Relaxed point defects in BaZrO3 (Pm-3m)

Each is one defect in a periodic cell, named by the atoms that it adds and removes. Nearby atoms may have rearranged, and its site needn't be the most stable one. Unless it was free, the lattice is the bulk crystal's, which may come from another functional.

K in place of one Ba atom (Ba11KO36Zr12, charge +1), loosely relaxed in r2SCAN:
60
Lattice="4.2051 8.4101 4.2051 4.2051 4.2051 -8.4101 -4.2051 8.4101 -4.2051" pbc="T T T"
Zr 2.052 10.438 -10.529
O 1.344 12.933 -10.55
O 2.151 6.353 -8.392
O -2.088 10.529 -8.401
O 2.135 10.621 -8.448
O 2.176 14.775 -8.423
Ba 4.231 16.848 -8.355
Ba -0.045 12.572 -8.271
O 4.483 5.624 -6.332
Zr 2.025 6.24 -6.33
O 0.044 6.361 -6.29
O 2.31 8.365 -6.315
O 6.133 8.424 -6.313
Zr -2.114 10.493 -6.28
O 0.033 10.464 -6.33
Zr 2.141 10.502 -6.323
O 4.22 10.597 -6.316
Zr 6.318 10.552 -6.292
O 2.109 12.619 -6.291
O 0.008 14.696 -6.284
Zr 2.126 14.735 -6.314
O 4.237 14.763 -6.281
O 2.068 16.816 -6.269
O 4.199 18.776 -6.279
Ba 0.05 8.421 -4.261
Ba 0.055 12.665 -4.276
O 2.195 6.337 -4.237
O -2.072 6.356 -4.187
O 2.112 10.513 -4.209
O 6.288 10.464 -4.212
O -1.976 10.618 -4.197
Ba 4.194 12.607 -4.211
O 2.144 14.71 -4.19
Ba 4.168 16.809 -4.198
Ba 4.22 8.453 -4.141
O -0.001 14.624 -2.151
O 0.014 2.15 -2.125
O 2.058 4.233 -2.125
O -2.039 4.256 -2.099
Zr 2.1 6.343 -2.106
O -0.046 6.521 -2.122
O 2.172 8.425 -2.093
O 0.025 10.383 -2.091
Zr 2.153 10.524 -2.087
O 4.213 10.477 -2.096
Zr 6.333 10.53 -2.108
Zr -1.946 10.668 -2.115
O 2.133 12.623 -2.091
O 6.187 12.601 -2.071
Zr 2.062 14.737 -2.082
O 2.128 16.82 -2.139
Ba 0.026 4.243 -0.048
O 2.08 6.295 -0.007
Ba 4.234 8.425 -0.011
O 2.105 10.557 0.017
Ba 4.218 12.585 0.004
Ba 0.056 8.422 0.055
O 2.083 8.424 2.049
Zr 2.143 10.483 2.133
K 4.147 8.357 4.06

K in place of one Ba atom (Ba25KO78Zr26, charge -1), relaxed in r2SCAN:
130
Lattice="12.6152 4.2051 0 0 12.6152 -4.2051 4.2051 0 12.6152" pbc="T T T"
O 0 6.308 -2.102
O 2.108 8.408 -2.095
O 6.308 8.41 -2.102
Zr 2.086 10.526 -2.117
O 4.205 10.506 -2.095
Zr 6.302 10.513 -2.1
O 8.408 10.513 -2.101
Zr 10.512 10.513 -2.101
O 2.145 12.614 -2.061
O 6.302 12.615 -2.103
O 10.507 12.613 -2.095
O 8.409 14.71 -2.096
Zr 10.527 14.732 -2.118
O 12.614 14.678 -2.061
K 0 0 0
O 2.145 2.144 0.002
O 6.308 2.103 0.001
Ba 4.202 4.198 -0.001
Ba 8.425 4.203 0.001
O 2.101 6.302 0.001
O 6.313 6.307 -0.001
O 10.472 6.35 0
Ba 4.197 8.416 -0.007
Ba 8.417 8.406 0
Ba 12.616 8.395 -0.001
O 2.11 10.506 0.002
O 6.308 10.516 0.003
O 10.515 10.508 0.002
Ba 4.199 12.616 -0.003
Ba 8.417 12.622 -0.007
Ba 12.617 12.619 -0.006
O 10.506 14.711 0
Zr 2.088 2.086 2.089
O 4.207 2.11 2.11
Zr 6.308 2.103 2.104
O 2.11 4.205 2.109
O 6.313 4.206 2.101
O 10.472 4.205 2.143
Zr 2.105 6.301 2.103
O 4.208 6.308 2.099
Zr 6.314 6.309 2.101
O 8.41 6.315 2.109
Zr 10.528 6.292 2.088
O 12.616 6.347 2.143
O 2.104 8.407 2.103
O 6.306 8.411 2.099
O 10.509 8.41 2.111
Zr 2.103 10.511 2.103
O 4.207 10.514 2.108
Zr 6.31 10.514 2.109
O 8.412 10.516 2.101
Zr 10.515 10.507 2.105
O 12.617 10.509 2.103
O 6.307 12.617 2.108
O 10.516 12.613 2.103
Zr 10.514 14.716 2.097
O 12.615 14.719 2.097
O 2.11 2.109 4.208
O 6.308 2.103 4.208
Ba 4.198 4.197 4.199
Ba 8.415 4.205 4.199
Ba 12.617 4.205 4.191
O 2.103 6.308 4.206
O 6.304 6.306 4.204
O 10.507 6.312 4.206
Ba 4.205 8.416 4.21
Ba 8.411 8.41 4.206
Ba 12.616 8.403 4.201
O 6.316 10.507 4.205
O 10.516 10.515 4.207
Ba 4.204 12.615 4.22
Ba 8.406 12.615 4.213
Ba 12.623 12.623 4.212
O 10.514 14.717 4.203
O 14.71 14.712 4.203
O 2.103 0 6.308
O 4.206 2.101 6.313
Zr 6.307 2.105 6.314
O 8.41 2.103 6.309
O 6.305 4.207 6.308
O 10.514 4.203 6.304
O 4.204 6.312 6.309
Zr 6.306 6.314 6.306
O 8.409 6.304 6.309
Zr 10.512 6.306 6.302
O 12.615 6.306 6.305
Zr 14.718 6.309 6.308
O 6.313 8.41 6.3
O 10.515 8.409 6.311
O 14.718 8.413 6.309
O 4.205 10.473 6.266
Zr 6.293 10.528 6.323
O 8.411 10.505 6.304
Zr 10.507 10.511 6.31
O 12.613 10.512 6.311
Zr 14.716 10.519 6.308
O 6.35 12.616 6.268
O 10.508 12.614 6.31
O 14.711 12.615 6.302
Zr 10.513 14.717 6.307
O 12.614 14.71 6.302
Zr 14.733 14.734 6.322
O 6.313 2.11 8.411
Ba 4.204 4.201 8.418
Ba 8.405 4.198 8.419
Ba 12.623 4.203 8.415
O 6.307 6.312 8.41
O 10.512 6.304 8.408
O 14.712 6.314 8.409
Ba 4.206 8.425 8.412
Ba 8.404 8.415 8.411
Ba 12.624 8.404 8.418
O 6.347 10.472 8.411
O 10.509 10.513 8.412
O 14.719 10.519 8.41
Ba 8.396 12.617 8.411
Ba 12.619 12.622 8.412
O 14.678 14.677 8.41
O 4.207 2.143 10.474
Zr 6.294 2.088 10.529
O 8.413 2.11 10.506
O 6.314 4.207 10.506
O 10.519 4.205 10.515
O 14.677 4.206 10.473
Zr 6.309 6.307 10.513
O 8.413 6.307 10.513
Zr 10.519 6.307 10.511
O 12.616 6.314 10.505
Zr 14.735 6.294 10.528
O 14.712 8.412 10.506

One interstitial K atom (Ba12KO36Zr12, charge +1), loosely relaxed in r2SCAN:
61
Lattice="4.2051 8.4101 4.2051 4.2051 4.2051 -8.4101 -4.2051 8.4101 -4.2051" pbc="T T T"
Zr 2.109 10.462 -10.474
Zr 2.116 14.757 -10.469
O 2.127 8.399 -10.421
O 2.108 16.832 -10.422
O 2.12 12.619 -10.226
Ba -0.004 8.398 -8.389
O 2.075 10.424 -8.413
Ba 0.01 12.628 -8.439
O 2.066 14.824 -8.401
Ba 4.196 16.859 -8.409
O 4.211 6.243 -6.396
Zr 2.124 10.537 -6.364
O 4.205 10.509 -6.367
Zr -2.106 10.562 -6.354
O 2.127 12.611 -6.381
O 4.197 18.965 -6.37
Zr 2.101 6.31 -6.311
O 2.175 8.403 -6.31
O 0.011 10.479 -6.257
O 6.236 12.615 -6.341
O 0.014 14.689 -6.276
Zr 2.103 14.72 -6.313
O 4.193 14.75 -6.35
Zr 6.271 14.754 -6.342
O -0.007 6.378 -6.224
O 2.084 16.828 -6.238
O 2.134 2.198 -4.21
Ba 0.008 4.251 -4.205
O 2.196 6.332 -4.212
K -2.115 8.402 -4.214
Ba 0.618 8.437 -4.185
Ba 4.293 8.43 -4.184
O 2.195 10.518 -4.219
O 6.216 10.508 -4.199
O -2.079 10.798 -4.208
Ba 0.008 12.574 -4.217
Ba 4.123 12.596 -4.234
Ba 7.772 12.599 -4.228
O 2.138 14.612 -4.223
O 6.21 14.7 -4.206
O 2.095 16.821 -2.405
O 2.081 4.219 -2.195
O 2.102 12.606 -2.209
Zr 2.092 14.677 -2.156
Zr 2.141 6.273 -2.077
O 0.014 6.361 -2.149
O 2.172 8.413 -2.079
O 0.019 10.47 -2.137
Zr 2.138 10.548 -2.065
O 4.207 10.515 -2.052
Zr 6.287 10.49 -2.053
O 6.232 12.626 -2.103
O -0.014 14.769 -2.069
Ba -0.002 4.157 -0.007
O 2.114 6.246 -0.007
Ba 0 8.417 -0.033
Ba 4.207 8.407 0.025
O 2.098 10.581 0
O 2.089 14.418 -0.004
Zr 2.07 6.274 2.058
O 4.194 10.459 2.145
